Relaxed structures from a DFT study of an O vacancy near the interface of Si4O5N2 on Si(001)

They can include metastable forms and reference structures, such as a clean host or a free molecule. Learned potentials proposed many of the starting structures, and made any amorphous part.

A periodic cell (H6N22O53Si154, charge -2), relaxed in HSE06:
235
Lattice="11.5491 0 0 0 11.5491 0 -0.5436 -0.5228 28.8671" pbc="T T T"
O 10.907 7.317 0.165
O 0.379 11.352 0.342
O 3.29 11.317 0.356
Si 10.287 11.409 0.537
Si 9.292 3.845 0.594
O 5.139 6.038 0.622
Si 4.933 11.253 0.637
Si 2.209 3.582 0.691
Si 4.564 7.547 0.681
Si 5.187 3.302 0.839
Si 9.465 7.455 1.002
Si 2.267 7.588 1.05
Si 1.834 11.354 1.148
Si 9.557 1.787 1.831
O 5.553 8.082 1.858
Si 9.545 9.573 1.992
Si 5.474 1.465 2.137
Si 5.461 5.247 2.061
Si 1.795 5.531 2.064
Si 9.365 5.526 2.239
Si 1.84 1.833 2.251
Si 5.524 9.669 2.308
Si 1.806 9.424 2.406
Si 7.575 1.714 3.271
Si 11.348 1.851 3.424
Si 7.383 5.606 3.436
Si 11.389 5.552 3.442
Si 7.606 9.648 3.413
Si 3.646 5.561 3.535
Si 11.328 9.445 3.54
Si 3.696 1.716 3.646
Si 3.681 9.561 3.76
Si 7.489 3.641 4.738
Si 7.487 7.605 4.725
Si 7.573 -0.068 4.835
Si 11.342 7.485 4.83
Si 11.354 11.442 4.799
Si 3.693 3.676 4.928
Si 11.361 3.693 4.865
Si 3.691 7.509 4.896
Si 3.636 11.442 5.07
Si 1.729 3.665 6.232
Si 5.641 3.659 6.218
Si 9.401 3.686 6.17
Si 1.722 7.515 6.198
Si 5.632 7.544 6.203
Si 9.395 7.518 6.154
Si 5.65 11.418 6.24
Si 9.468 11.434 6.208
Si 1.658 11.422 6.266
Si 1.696 9.456 7.539
Si 9.434 9.465 7.522
Si 1.707 1.772 7.615
Si 5.619 1.765 7.605
Si 9.443 1.783 7.584
Si 1.724 5.6 7.574
Si 5.641 5.605 7.557
Si 9.404 5.609 7.55
Si 5.609 9.469 7.565
Si 3.664 1.758 8.916
Si 3.678 5.589 8.897
Si 11.341 5.604 8.931
Si 3.635 9.47 8.871
Si 7.528 9.471 8.922
Si 11.349 9.464 8.91
Si 7.527 1.748 8.958
Si 11.354 1.764 8.968
Si 7.521 5.606 8.959
Si 3.645 -0.17 10.248
Si 3.635 7.539 10.22
Si -0.183 -0.182 10.315
Si 7.514 -0.176 10.325
Si -0.187 3.675 10.31
Si 3.662 3.666 10.285
Si 7.51 3.665 10.298
Si -0.185 7.559 10.271
Si 7.52 7.557 10.285
Si 5.532 -0.179 11.632
Si 9.429 3.62 11.636
Si 5.581 3.659 11.649
Si 1.745 7.519 11.639
Si 5.542 7.587 11.572
Si 9.456 7.574 11.63
Si 1.772 -0.165 11.664
Si 9.448 -0.186 11.685
Si 1.747 3.657 11.672
Si 9.491 5.589 12.859
Si 5.551 5.662 12.88
Si 5.535 1.718 13.017
Si 1.717 5.588 13.015
Si 1.834 9.448 13.005
Si 5.522 9.462 13.009
Si 1.724 1.737 13.076
Si 9.434 1.726 13.061
Si 9.432 9.457 13.069
Si 7.542 5.682 14.077
Si -0.254 5.443 14.335
Si 3.691 5.658 14.317
Si -0.087 9.428 14.309
Si 7.456 1.636 14.359
Si 7.416 9.462 14.371
Si -0.204 1.71 14.466
Si 3.652 1.8 14.457
Si 3.69 9.441 14.523
Si 7.401 3.752 15.303
Si -0.115 7.429 15.528
Si 7.591 7.465 15.587
Si -0.23 -0.275 15.772
Si 3.637 -0.114 15.842
Si 3.634 3.809 15.764
Si 7.454 -0.241 15.881
Si -0.275 3.6 15.894
Si 3.763 7.449 15.879
Si 9.551 8.079 16.725
Si 5.694 4.393 16.784
H 1.633 1.704 16.943
Si 9.086 3.741 16.859
Si 1.692 6.92 16.946
Si 9.425 10.47 16.937
Si 5.833 6.758 16.955
Si 1.637 0.21 17.077
Si 1.715 4.385 17.077
Si 5.509 -0.1 17.311
N 9.17 5.242 17.505
O 8.286 2.455 17.656
O 1.404 7.906 18.236
O 5.297 10.073 18.226
O 6.112 3.851 18.302
N 5.659 1.271 18.43
N 9.708 7.766 18.426
O 6.275 7.007 18.515
Si 6.948 2.475 18.562
O 2.041 3.739 18.55
O 9.411 10.415 18.596
Si 9.655 6.072 18.812
Si 1.822 0.055 19.434
O 11.125 5.625 19.413
Si 9.341 9.047 19.504
N 3.551 -0.055 19.631
O 3.388 8.711 19.64
Si 4.389 9.98 19.593
Si 1.774 8.453 19.715
Si 4.564 1.342 19.806
Si 10.822 1.536 19.878
Si 7.142 7.11 19.89
Si 1.964 3.089 20.049
N 1.137 1.56 20.059
O 7.445 2.295 20.082
N 8.512 6.045 20.115
N 7.751 8.727 20.066
N 1.167 10.066 20.075
N 3.557 2.603 20.584
O 1.329 7.191 20.704
Si 0.426 5.78 20.772
O 10.325 9.166 20.826
O 7.573 -0.282 20.926
O 10.646 0.169 20.876
O 1.352 4.403 20.926
H 6.14 6.861 20.935
O 5.378 9.779 20.856
O 10.292 2.628 21.095
Si 6.975 9.789 21.128
Si -0.141 10.359 21.165
Si 7.088 1.229 21.259
N 5.403 1.198 21.356
Si 9.015 5.704 21.695
N 10.748 5.915 22.024
H 2.944 0.59 22.106
Si 3.923 1.678 22.072
O 8.601 4.242 22.248
Si 9.276 2.766 22.317
O 8 1.75 22.479
O 8.11 6.736 22.585
O 7.247 9.294 22.665
O 0.504 10.455 22.683
Si 7.208 7.826 23.327
O 5.625 7.41 23.393
O 3.983 2.092 23.664
O 10.056 2.562 23.725
H 1.3 4.824 23.7
Si 10.95 6.191 23.702
O 10.797 7.773 24.089
Si 0.971 10.954 24.155
H 7.085 4.405 24.348
N 0.842 5.479 24.318
O 2.475 0.01 24.379
O 3.218 8.102 24.354
O 9.657 5.577 24.488
O 0.004 0.594 24.662
Si 4.694 7.519 24.704
Si 3.574 1.085 24.907
N 7.805 7.766 24.941
Si 10.443 1.705 25.007
N 0.869 9.53 25.125
N 7.113 4.972 25.184
Si 8.382 6.118 25.316
Si 10.903 8.784 25.347
O 4.88 0.278 25.439
O 4.598 6.041 25.405
Si 2.175 8.53 25.54
O 9.768 9.926 25.472
O 9.191 0.936 25.701
N 5.355 8.629 25.843
Si 1.332 5.572 25.963
Si 7.035 8.844 26.05
O 3.041 1.995 26.14
O 10.999 2.772 26.076
N 7.249 10.565 26.054
Si 5.741 5.163 26.179
O 1.79 7.103 26.216
Si 8.88 11.018 26.286
O 2.468 4.506 26.42
Si 5.898 -0.074 26.662
O 10.887 7.945 26.73
O 2.937 9.387 26.669
N 5.097 3.698 26.816
N 8.866 6.191 26.948
Si 3.399 3.322 27.024
N -0.002 5.283 27.023
Si 4.428 9.108 27.188
O 6.443 1.303 27.322
Si -0.4 3.652 27.397
O 6.297 6.037 27.443
Si 10.454 6.543 27.424
O 7.426 8.396 27.571
Si 6.066 2.764 27.94
Si 7.625 6.815 27.949
N 5.073 10.544 27.898
O 9.194 10.976 27.884
O 0.707 2.88 28.269
O 4.346 7.909 28.253
O 9.89 3.657 28.379
O 7.434 3.417 28.494
H 1.211 7.289 28.557
N 3.188 3.013 28.743

A periodic cell (H12N44O107Si308, charge +2), relaxed in HSE06:
471
Lattice="11.5491 11.5491 0 -11.5491 11.5491 0 -0.5436 -0.5228 28.8671" pbc="T T T"
O -0.635 7.286 0.164
O -0.643 18.85 0.165
O -11.159 11.347 0.328
O -8.248 11.312 0.35
O 0.387 11.356 0.349
O 3.297 11.317 0.357
Si 10.299 11.421 0.522
Si -2.245 3.831 0.575
O 5.143 6.03 0.611
Si -6.607 11.249 0.638
Si 4.937 11.251 0.648
Si -1.252 11.393 0.569
Si -2.258 15.378 0.58
O 5.15 17.577 0.619
Si 2.193 3.562 0.66
Si -6.976 7.537 0.679
Si 4.567 7.539 0.679
Si 2.222 15.127 0.731
Si -6.374 14.838 0.826
Si 5.192 14.84 0.852
Si -2.075 7.443 1.006
Si 2.27 7.582 1.047
Si -2.081 18.998 1.014
Si -9.706 11.347 1.139
Si 2.277 19.13 1.056
Si 1.843 11.352 1.155
O 5.563 8.075 1.849
Si -1.985 13.332 1.837
Si 9.567 13.336 1.831
O -5.984 8.075 1.852
Si 1.795 5.518 2.043
Si -1.991 9.558 2.004
Si 9.552 9.578 1.976
Si -6.084 16.784 2.047
Si -6.066 13.011 2.136
Si 5.473 16.791 2.061
Si 1.811 17.081 2.083
Si -2.165 5.51 2.23
Si 5.487 13.006 2.151
Si -9.707 13.376 2.24
Si -2.166 17.06 2.232
Si -6.011 9.662 2.301
Si 5.536 9.661 2.304
Si 1.852 13.372 2.272
Si 1.815 9.418 2.404
Si 1.815 20.971 2.401
Si -3.969 13.265 3.271
Si 7.587 13.262 3.273
Si -0.189 1.855 3.421
Si -0.146 5.55 3.437
Si -4.15 5.597 3.427
Si -3.934 9.642 3.409
Si 7.618 9.647 3.401
Si -0.191 13.402 3.43
Si -4.157 17.145 3.421
Si -0.149 17.101 3.447
Si 3.649 5.554 3.518
Si -0.205 9.44 3.545
Si 3.665 17.113 3.542
Si -0.213 20.998 3.527
Si -7.849 13.268 3.636
Si 3.71 13.262 3.659
Si -7.857 9.562 3.75
Si 3.692 9.557 3.754
Si -4.048 7.6 4.715
Si 7.5 7.601 4.708
Si -4.053 15.192 4.739
Si 7.5 15.189 4.741
Si -0.189 7.481 4.828
Si -0.183 11.44 4.795
Si 11.363 11.443 4.788
Si -3.967 11.479 4.825
Si 7.585 11.476 4.827
Si -0.197 19.041 4.822
Si -0.171 3.695 4.866
Si 3.701 7.504 4.882
Si -7.848 15.227 4.92
Si -0.174 15.244 4.872
Si 3.706 15.227 4.932
Si 3.704 19.064 4.892
Si -7.906 11.444 5.056
Si 3.65 11.434 5.069
Si -2.14 7.518 6.141
Si -2.145 19.074 6.141
Si -2.134 3.687 6.166
Si 1.748 3.674 6.235
Si -5.904 7.548 6.193
Si 1.741 7.52 6.191
Si 5.644 7.547 6.187
Si -5.891 11.42 6.221
Si -2.071 11.435 6.194
Si 5.665 11.413 6.231
Si 9.479 11.435 6.197
Si -5.905 15.215 6.217
Si -2.139 15.242 6.167
Si 1.747 15.22 6.238
Si 5.651 15.209 6.223
Si 1.734 19.075 6.188
Si -9.883 11.427 6.252
Si 1.672 11.422 6.259
Si -2.128 5.615 7.54
Si -5.931 9.476 7.548
Si -2.1 9.467 7.505
Si 1.719 9.461 7.535
Si 9.444 9.47 7.512
Si -2.133 17.171 7.54
Si 1.704 21.016 7.53
Si 1.72 1.772 7.607
Si 1.75 5.616 7.576
Si 5.625 9.468 7.556
Si -5.926 13.309 7.589
Si -2.095 13.333 7.568
Si 1.728 13.318 7.611
Si 5.631 13.304 7.597
Si 9.454 13.331 7.574
Si -5.901 17.168 7.551
Si 1.74 17.165 7.57
Si 5.649 17.164 7.551
Si -4.015 5.612 8.941
Si -0.19 5.614 8.916
Si 3.699 5.624 8.911
Si -7.904 9.486 8.856
Si -4.008 9.479 8.896
Si -0.184 9.469 8.891
Si 3.657 9.481 8.871
Si 7.542 9.479 8.913
Si -7.875 13.295 8.908
Si -4.014 13.302 8.932
Si -0.182 13.32 8.948
Si 3.683 13.287 8.915
Si 7.539 13.294 8.945
Si -4.018 17.176 8.945
Si -0.197 17.175 8.917
Si 3.692 17.162 8.898
Si -0.192 21.027 8.9
Si -0.185 1.768 8.955
Si -7.909 7.576 10.22
Si -7.87 15.218 10.246
Si 3.687 15.212 10.248
Si -0.178 -0.171 10.309
Si -4.026 3.668 10.271
Si -0.171 3.684 10.287
Si -4.02 7.568 10.257
Si -0.161 7.569 10.255
Si 3.671 7.583 10.256
Si 7.531 7.573 10.283
Si -7.905 11.373 10.263
Si -4.029 11.38 10.297
Si -0.163 11.374 10.289
Si 3.672 11.368 10.278
Si 7.528 11.377 10.322
Si -4.029 15.224 10.261
Si -0.17 15.238 10.277
Si -0.179 19.127 10.264
Si -2.107 3.629 11.604
Si 1.774 3.648 11.626
Si 1.754 7.537 11.646
Si -5.986 7.62 11.554
Si -2.081 7.577 11.591
Si 5.588 7.648 11.62
Si -5.995 11.381 11.623
Si -2.088 11.381 11.639
Si -5.956 15.232 11.603
Si -2.109 15.197 11.591
Si 1.773 15.205 11.616
Si 5.596 15.212 11.616
Si -2.087 19.147 11.624
Si 1.743 19.102 11.638
Si -9.791 11.372 11.681
Si 1.771 11.365 11.667
Si 5.571 11.375 11.664
Si 9.457 11.382 11.682
Si -2.054 5.598 12.822
Si -6.01 5.676 12.818
Si 5.553 5.674 12.846
Si -2.057 17.153 12.832
Si 1.765 17.132 12.943
Si -2.104 1.753 13.047
Si 1.774 5.57 12.961
Si -6.004 9.485 13.022
Si -2.1 9.474 13.011
Si -6.013 13.303 12.972
Si -2.1 13.297 13.001
Si 1.76 13.296 13.027
Si 5.57 13.294 13.014
Si 1.742 1.75 13.052
Si -9.763 9.451 13.068
Si 1.827 9.451 13.059
Si 5.618 9.515 13.12
Si 9.443 9.482 13.073
Si -4.028 5.736 13.999
Si -4.016 17.289 14.039
Si -0.201 5.424 14.231
Si -0.197 16.991 14.232
Si 3.716 5.653 14.308
Si -0.153 9.37 14.337
Si -4.076 13.277 14.288
Si 3.704 17.22 14.282
Si -0.188 1.708 14.432
Si -4.053 9.505 14.354
Si -0.184 13.287 14.382
Si 7.487 13.263 14.377
Si -7.878 13.362 14.424
Si 3.669 13.36 14.422
Si -0.162 20.958 14.395
Si -7.853 9.45 14.506
Si 3.713 9.447 14.54
Si 7.557 9.601 14.521
Si -4.202 3.849 15.28
Si -4.175 15.369 15.291
Si -0.105 7.346 15.513
Si -4.032 7.503 15.537
Si -0.125 18.902 15.531
Si -4.009 19.059 15.585
Si -0.159 11.316 15.716
Si 3.627 15.36 15.718
Si -0.257 3.616 15.826
Si 3.64 3.794 15.754
Si -7.805 7.466 15.845
Si -11.755 11.31 15.794
Si -7.859 11.446 15.796
Si -4.161 11.419 15.817
Si 3.712 11.458 15.819
Si -0.227 15.165 15.813
Si 3.76 7.447 15.871
Si 7.613 11.524 16.051
Si -2.065 7.089 16.719
Si -2.467 3.884 16.75
Si -2.425 15.353 16.751
Si -5.872 15.949 16.799
Si 5.633 15.992 16.775
Si -2.061 18.583 16.776
Si -5.768 6.792 16.924
Si 1.709 6.87 16.915
Si -2.14 11.071 16.928
Si 1.703 18.439 16.911
Si 1.716 4.367 17.046
Si 5.805 6.759 16.955
Si -9.833 11.745 17.008
Si 1.709 11.773 17.032
H -9.839 13.245 16.989
H 1.631 13.268 17.02
Si 1.737 15.945 17.03
Si -6.04 11.483 17.303
Si 5.572 11.524 17.308
N -2.252 5.464 17.406
N -2.246 16.923 17.436
Si 9.671 11.499 17.469
O -3.236 2.788 17.78
O -3.09 14.147 17.774
O 1.405 7.844 18.22
O -6.201 10.088 18.196
O 5.35 10.131 18.208
O 1.411 19.382 18.23
N -1.809 7.712 18.348
O -5.356 15.434 18.313
O 6.034 15.504 18.326
O 9.476 10.208 18.431
O -2.096 10.365 18.377
N -5.841 12.856 18.414
N 5.657 12.903 18.428
N -1.796 19.154 18.41
O -1.313 1.099 18.529
O 1.983 3.718 18.535
O -5.243 6.995 18.471
O 6.303 6.958 18.511
O 2.031 15.279 18.529
Si -4.537 14.061 18.581
Si 6.91 14.165 18.598
Si -1.846 6.082 18.928
Si -1.856 17.539 18.964
Si -9.701 11.518 19.342
O -0.414 5.539 19.445
Si -2.207 9.006 19.35
Si 1.872 11.488 19.353
Si -2.157 20.475 19.409
O -0.422 16.987 19.492
O -8.122 8.681 19.589
O 3.425 8.695 19.577
Si -7.123 9.958 19.553
Si 4.445 9.958 19.56
N -7.976 11.472 19.574
N 3.567 11.472 19.62
Si 1.83 8.368 19.677
Si 1.818 19.946 19.682
Si -6.99 12.89 19.766
Si 4.573 12.887 19.8
N 1.047 1.499 19.934
Si -4.408 7.111 19.855
Si -4.408 18.618 19.897
Si -0.679 1.316 20.027
Si 1.921 3.051 20.013
N -3.771 8.736 19.964
N 7.808 8.671 20.023
N -10.348 10.01 20.034
N 1.194 10.005 20.037
N 1.116 13.13 20.028
Si 2.042 14.724 20.034
N -3.05 6.003 20.112
O -4.024 13.798 20.088
O 7.395 13.882 20.103
N -3.062 17.477 20.149
N -8.062 14.082 20.547
N 3.549 14.125 20.58
O 1.358 7.136 20.688
O -1.214 9.121 20.678
Si -0.359 13.031 20.728
O 1.345 18.691 20.687
O -1.151 20.573 20.729
Si 0.44 5.73 20.816
O 5.427 9.729 20.811
O -6.133 9.768 20.813
O 7.571 11.262 20.797
Si 0.436 17.305 20.833
O -1.394 2.488 20.891
O 1.312 4.318 20.94
H 6.138 6.847 20.941
H -5.406 6.911 20.908
O -3.943 11.254 20.909
O 10.619 11.538 20.9
O -0.912 11.586 20.925
O 1.38 15.919 20.976
Si -4.537 9.761 21.092
Si 7.032 9.761 21.075
Si -0.078 10.173 21.168
Si -4.484 12.745 21.25
Si 7.066 12.745 21.231
Si -0.086 21.743 21.169
N 5.383 12.704 21.349
N -6.159 12.754 21.304
O -1.304 14.156 21.252
Si -2.537 5.673 21.721
Si -2.542 17.26 21.764
N -0.803 5.909 22.024
H -8.604 12.053 22.054
H 2.898 12.136 22.075
Si -7.656 13.169 22.053
Si 3.919 13.189 22.092
N -0.8 17.435 22.053
O -2.901 4.168 22.172
Si -2.282 2.683 22.257
O -3.008 15.793 22.295
O 8.003 13.223 22.449
O -3.621 13.265 22.519
Si -2.418 14.333 22.507
O -3.486 6.684 22.551
O -4.244 9.238 22.598
O 7.311 9.318 22.616
O 0.547 10.388 22.644
O -3.443 18.331 22.558
O -10.994 10.363 22.656
Si -4.352 7.795 23.329
Si 7.22 7.873 23.344
O -5.939 7.426 23.374
O 5.639 7.473 23.38
O -1.382 2.463 23.568
O -7.583 13.589 23.623
Si -0.602 6.177 23.724
O 3.975 13.606 23.66
H 1.441 16.564 23.69
Si -0.598 17.745 23.75
H 1.192 4.694 23.755
O -1.549 14.098 23.811
O -0.753 7.76 24.083
O -0.775 19.331 24.068
Si -10.543 10.893 24.153
Si 0.988 10.909 24.167
N 0.843 5.466 24.305
O 3.226 8.114 24.341
O -9.045 11.508 24.347
H -4.533 16.029 24.306
H -4.475 4.358 24.366
O -1.927 5.553 24.437
O -8.341 8.072 24.355
O 2.471 11.549 24.364
N 0.831 17.022 24.351
O -0.025 12.12 24.512
O -1.921 17.126 24.467
O 0.035 0.55 24.596
Si -6.858 7.505 24.708
Si 4.705 7.536 24.704
Si -1.067 1.67 24.941
N -3.742 7.744 24.924
Si -7.965 12.597 24.903
Si 3.575 12.614 24.937
N -3.729 19.335 24.942
N 0.868 9.505 25.118
Si -1.076 13.21 25.073
N 0.875 21.04 25.124
N -4.445 4.949 25.183
N -4.451 16.535 25.175
Si -3.177 6.089 25.323
Si -3.184 17.673 25.333
O -6.947 6.019 25.384
O 4.603 6.049 25.376
Si -0.649 8.758 25.365
O -6.646 11.811 25.418
O 4.884 11.813 25.44
Si -0.652 20.323 25.354
Si 2.189 8.511 25.543
O -1.77 9.909 25.477
O 9.78 9.927 25.469
Si -9.363 8.502 25.563
O 9.207 12.477 25.607
N -6.191 8.616 25.837
N 5.362 8.636 25.848
O -2.312 12.45 25.763
O -0.537 2.776 25.98
Si 1.337 5.551 25.96
Si -4.513 8.827 26.047
N -4.291 10.549 26.044
Si 1.338 17.109 26.003
Si 7.041 8.853 26.069
N 7.259 10.571 26.053
O -8.505 13.524 26.11
O 3.029 13.532 26.143
O -0.433 14.262 26.083
Si -5.816 5.145 26.186
O 1.791 7.084 26.193
Si -5.823 16.716 26.183
Si -2.665 10.975 26.329
Si 8.891 11.034 26.27
O 1.815 18.631 26.255
O 2.471 4.48 26.385
O 2.466 16.034 26.433
O -0.651 7.911 26.73
O -8.6 9.388 26.661
O 2.938 9.384 26.661
Si -5.639 11.468 26.662
Si 5.908 11.474 26.676
O -0.661 19.457 26.711
N -6.455 15.242 26.801
N 5.092 15.232 26.821
N -2.676 6.17 26.939
N -0.003 5.251 27.004
Si -8.149 14.851 27.01
Si 3.399 14.856 27.048
N -0.018 16.805 27.018
N -2.693 17.731 26.952
Si -7.112 9.103 27.192
Si 4.429 9.11 27.197
O -5.092 12.854 27.297
O 6.455 12.856 27.314
Si -0.403 3.611 27.351
O -5.249 6.034 27.429
Si -1.088 6.509 27.43
Si -0.385 15.172 27.412
O -5.26 17.594 27.436
Si -1.103 18.07 27.433
O -4.105 8.378 27.556
O 7.436 8.394 27.579
N -6.464 10.54 27.892
N 5.077 10.545 27.901
O -2.361 10.92 27.914
O 9.22 11.034 27.859
Si -5.489 14.305 27.935
Si -3.917 6.798 27.952
Si 6.068 14.307 27.953
Si -3.931 18.359 27.966
O 0.707 2.84 28.219
O -7.196 7.897 28.245
O 4.341 7.902 28.246
O -1.677 3.588 28.307
O 0.698 14.43 28.325
O -1.705 15.14 28.299
O -4.124 3.43 28.508
O -4.141 14.973 28.517
H 1.216 7.291 28.553
H 1.207 18.82 28.566
N -8.371 14.545 28.723
N 3.189 14.545 28.758
